Relaxed structures from a DFT study of the reaction P(SiH3)3(g) + Cl* → P(SiH3)2* + SiH3Cl(g) (exchange with a surface group; the two bonds swap partners) at a surface Ge atom next to Si on Cl-covered Si(001)-2×1

They can include metastable forms and reference structures, such as a clean host or a free molecule. Learned potentials proposed many of the starting structures, and made any amorphous part.

A slab (Cl16GeH41PSi114), relaxed in r2SCAN+rVV10 with the first 64 atoms held:
173
Lattice="15.3748 0 0 0 15.3748 0 0 0 30" pbc="T T F"
H 1.922 0.789 6
H 5.766 0.789 6
H 9.609 0.789 6
H 13.453 0.789 6
H 1.922 3.055 6
H 5.766 3.055 6
H 9.609 3.055 6
H 13.453 3.055 6
H 1.922 4.633 6
H 5.766 4.633 6
H 9.609 4.633 6
H 13.453 4.633 6
H 1.922 6.899 6
H 5.766 6.899 6
H 9.609 6.899 6
H 13.453 6.899 6
H 1.922 8.476 6
H 5.766 8.476 6
H 9.609 8.476 6
H 13.453 8.476 6
H 1.922 10.742 6
H 5.766 10.742 6
H 9.609 10.742 6
H 13.453 10.742 6
H 1.922 12.32 6
H 5.766 12.32 6
H 9.609 12.32 6
H 13.453 12.32 6
H 1.922 14.586 6
H 5.766 14.586 6
H 9.609 14.586 6
H 13.453 14.586 6
Si 1.922 1.922 6.968
Si 5.766 1.922 6.968
Si 9.609 1.922 6.968
Si 13.453 1.922 6.968
Si 1.922 5.766 6.968
Si 5.766 5.766 6.968
Si 9.609 5.766 6.968
Si 13.453 5.766 6.968
Si 1.922 9.609 6.968
Si 5.766 9.609 6.968
Si 9.609 9.609 6.968
Si 13.453 9.609 6.968
Si 1.922 13.453 6.968
Si 5.766 13.453 6.968
Si 9.609 13.453 6.968
Si 13.453 13.453 6.968
Si 0 1.922 8.327
Si 3.844 1.922 8.327
Si 7.687 1.922 8.327
Si 11.531 1.922 8.327
Si 0 5.766 8.327
Si 3.844 5.766 8.327
Si 7.687 5.766 8.327
Si 11.531 5.766 8.327
Si 0 9.609 8.327
Si 3.844 9.609 8.327
Si 7.687 9.609 8.327
Si 11.531 9.609 8.327
Si 0 13.453 8.327
Si 3.844 13.453 8.327
Si 7.687 13.453 8.327
Si 11.531 13.453 8.327
Si 3.873 0 9.684
Si 7.656 0 9.684
Si 11.564 -0.001 9.683
Si 15.345 0 9.684
Si 3.873 3.843 9.683
Si 7.658 3.844 9.685
Si 11.563 3.843 9.683
Si 15.345 3.844 9.684
Si 3.874 7.687 9.686
Si 7.656 7.687 9.685
Si 11.559 7.687 9.687
Si 15.343 7.687 9.685
Si 3.873 11.532 9.683
Si 7.657 11.531 9.684
Si 11.564 11.532 9.682
Si 15.345 11.531 9.684
Si 1.922 0 10.965
Si 1.922 3.844 10.965
Si 9.612 3.844 10.964
Si 1.921 7.687 10.966
Si 9.606 7.686 10.97
Si 1.922 11.531 10.965
Si 9.612 11.534 10.96
Si 9.611 15.372 10.96
Si 5.764 0 11.118
Si 13.454 0 11.119
Si 5.764 3.842 11.117
Si 13.454 3.843 11.119
Si 5.766 7.687 11.121
Si 13.451 7.686 11.121
Si 5.763 11.534 11.116
Si 13.454 11.533 11.118
Si 1.922 1.922 12.289
Si 9.611 1.918 12.28
Si 1.92 5.765 12.289
Si 9.607 5.763 12.294
Si 1.921 9.609 12.289
Si 9.608 9.616 12.284
Si 1.922 13.453 12.288
Si 9.611 13.453 12.286
Si 5.764 1.921 12.515
Si 13.454 1.922 12.516
Si 5.76 5.761 12.516
Si 13.452 5.763 12.518
Si 5.758 9.613 12.513
Si 13.454 9.612 12.514
Si 5.764 13.454 12.516
Si 13.454 13.453 12.517
Si 0.093 1.922 13.77
Si 3.751 1.922 13.77
Si 7.783 1.913 13.758
Si 11.437 1.92 13.763
Si 7.772 5.728 13.766
Si 0.091 5.764 13.77
Si 3.748 5.765 13.771
Si 11.439 5.759 13.776
Si 0.091 9.609 13.77
Si 3.749 9.609 13.772
Si 7.774 9.647 13.752
Si 11.438 9.616 13.764
Si 0.093 13.453 13.768
Si 3.751 13.453 13.769
Si 7.78 13.459 13.765
Si 11.439 13.453 13.768
Si 0.712 0 14.982
Si 3.132 0 14.983
Si 8.401 0 14.979
Si 10.819 0 14.98
Si 0.712 3.843 14.985
Si 3.132 3.843 14.986
Si 8.396 3.821 14.986
Si 10.819 3.835 14.989
Si 0.712 7.687 14.983
Si 3.131 7.687 14.986
Ge 8.407 7.693 14.985
Si 10.872 7.692 14.995
Si 0.711 11.531 14.983
Si 3.131 11.532 14.984
Si 8.399 11.547 14.985
Si 10.817 11.534 14.984
Cl 0.008 -0.001 16.917
Cl 3.834 0.001 16.918
Cl 7.695 0 16.913
Cl 11.52 0.001 16.916
Cl 0.011 3.844 16.92
Cl 3.833 3.847 16.921
Cl 7.646 3.794 16.899
Cl 11.561 3.81 16.908
Cl 0.024 7.686 16.922
Cl 3.816 7.684 16.924
Cl 11.643 7.722 16.899
Cl 0.005 11.531 16.917
Cl 3.835 11.531 16.918
Cl 7.698 11.544 16.918
Cl 11.516 11.529 16.921
Cl 7.576 7.749 16.984
P 9.509 5.862 19.358
H 9.533 8.909 19.595
H 6.774 4.563 19.836
H 6.739 6.973 20.03
H 11.626 7.881 20.244
H 12 4.372 20.294
Si 10.147 7.779 20.334
Si 7.504 5.744 20.361
H 9.957 3.133 20.661
Si 10.59 4.474 20.75
H 7.6 5.627 21.839
H 9.751 7.865 21.765
H 10.576 4.919 22.168

A slab (Cl15GeH38PSi113), relaxed in r2SCAN+rVV10 with the first 64 atoms held:
168
Lattice="15.3748 0 0 0 15.3748 0 0 0 30" pbc="T T F"
H 1.922 0.789 6
H 5.766 0.789 6
H 9.609 0.789 6
H 13.453 0.789 6
H 1.922 3.055 6
H 5.766 3.055 6
H 9.609 3.055 6
H 13.453 3.055 6
H 1.922 4.633 6
H 5.766 4.633 6
H 9.609 4.633 6
H 13.453 4.633 6
H 1.922 6.899 6
H 5.766 6.899 6
H 9.609 6.899 6
H 13.453 6.899 6
H 1.922 8.476 6
H 5.766 8.476 6
H 9.609 8.476 6
H 13.453 8.476 6
H 1.922 10.742 6
H 5.766 10.742 6
H 9.609 10.742 6
H 13.453 10.742 6
H 1.922 12.32 6
H 5.766 12.32 6
H 9.609 12.32 6
H 13.453 12.32 6
H 1.922 14.586 6
H 5.766 14.586 6
H 9.609 14.586 6
H 13.453 14.586 6
Si 1.922 1.922 6.968
Si 5.766 1.922 6.968
Si 9.609 1.922 6.968
Si 13.453 1.922 6.968
Si 1.922 5.766 6.968
Si 5.766 5.766 6.968
Si 9.609 5.766 6.968
Si 13.453 5.766 6.968
Si 1.922 9.609 6.968
Si 5.766 9.609 6.968
Si 9.609 9.609 6.968
Si 13.453 9.609 6.968
Si 1.922 13.453 6.968
Si 5.766 13.453 6.968
Si 9.609 13.453 6.968
Si 13.453 13.453 6.968
Si 0 1.922 8.327
Si 3.844 1.922 8.327
Si 7.687 1.922 8.327
Si 11.531 1.922 8.327
Si 0 5.766 8.327
Si 3.844 5.766 8.327
Si 7.687 5.766 8.327
Si 11.531 5.766 8.327
Si 0 9.609 8.327
Si 3.844 9.609 8.327
Si 7.687 9.609 8.327
Si 11.531 9.609 8.327
Si 0 13.453 8.327
Si 3.844 13.453 8.327
Si 7.687 13.453 8.327
Si 11.531 13.453 8.327
Si 3.871 0.001 9.679
Si 7.654 -0.001 9.677
Si 11.573 0 9.673
Si 15.348 0.001 9.682
Si 3.878 3.846 9.687
Si 7.659 3.846 9.686
Si 11.563 3.844 9.682
Si 15.347 3.846 9.686
Si 3.877 7.687 9.69
Si 7.655 7.686 9.689
Si 11.553 7.687 9.69
Si 15.342 7.687 9.686
Si 3.874 11.529 9.685
Si 7.654 11.53 9.684
Si 11.556 11.528 9.685
Si 15.344 11.531 9.683
Si 9.618 15.367 10.933
Si 1.923 0.004 10.965
Si 1.926 3.849 10.968
Si 9.614 3.848 10.963
Si 1.921 7.688 10.967
Si 9.601 7.68 10.98
Si 1.921 11.532 10.964
Si 9.603 11.516 10.968
Si 5.76 0.004 11.108
Si 13.459 0.001 11.113
Si 13.452 3.846 11.118
Si 5.769 3.855 11.127
Si 5.768 7.685 11.132
Si 13.448 7.685 11.121
Si 5.765 11.524 11.123
Si 13.45 11.532 11.113
Si 1.926 1.926 12.29
Si 9.619 1.906 12.25
Si 1.927 5.77 12.295
Si 9.605 5.757 12.309
Si 1.915 9.612 12.289
Si 9.58 9.599 12.309
Si 1.922 13.456 12.285
Si 9.62 13.456 12.258
Si 5.764 1.923 12.506
Si 13.459 1.922 12.509
Si 5.782 5.77 12.544
Si 13.443 5.764 12.522
Si 5.765 9.606 12.536
Si 13.442 9.612 12.51
Si 5.757 13.458 12.5
Si 13.456 13.455 12.508
Si 7.795 1.912 13.722
Si 11.435 1.913 13.738
Si 7.784 13.479 13.717
Si 0.094 1.925 13.769
Si 3.756 1.927 13.772
Si 0.086 5.762 13.765
Si 3.756 5.774 13.784
Si 7.798 5.776 13.81
Si 11.434 5.766 13.792
Si 0.078 9.615 13.763
Si 3.742 9.612 13.775
Si 7.766 9.61 13.819
Si 11.426 9.61 13.761
Si 0.092 13.457 13.764
Si 3.751 13.457 13.766
Si 11.44 13.456 13.751
Si 8.399 11.578 14.933
Si 0.713 0.003 14.98
Si 3.132 0.004 14.981
Si 8.402 0.004 14.954
Si 0.716 3.846 14.984
Si 3.134 3.849 14.987
Si 8.4 3.808 14.964
Si 10.833 3.817 14.976
Si 0.689 7.689 14.969
Si 3.1 7.696 14.987
Si 10.858 7.703 15.017
Si 0.703 11.534 14.978
Si 3.122 11.538 14.979
Si 10.813 11.539 14.964
Si 10.818 15.373 14.964
Ge 8.381 7.697 15.169
Cl 7.586 3.584 16.849
Cl 0.008 0.001 16.915
Cl 3.833 0.005 16.917
Cl 11.676 3.693 16.855
Cl 0.034 3.847 16.927
Cl 3.823 3.857 16.927
Cl 0.014 7.687 16.914
Cl 11.765 7.773 16.869
Cl 11.481 11.541 16.913
Cl 15.369 11.534 16.911
Cl 3.818 11.555 16.919
Cl 7.696 11.73 16.865
Cl 7.683 15.361 16.883
Cl 11.516 15.354 16.901
Cl 3.679 7.735 16.963
P 7.245 7.208 17.15
H 9.798 5.533 17.549
H 5.907 9.8 18.233
Si 8.864 6.277 18.417
Si 7.028 8.911 18.605
H 8.267 9.671 18.881
H 9.611 7.295 19.196
H 8.183 5.361 19.362
H 6.656 8.148 19.829
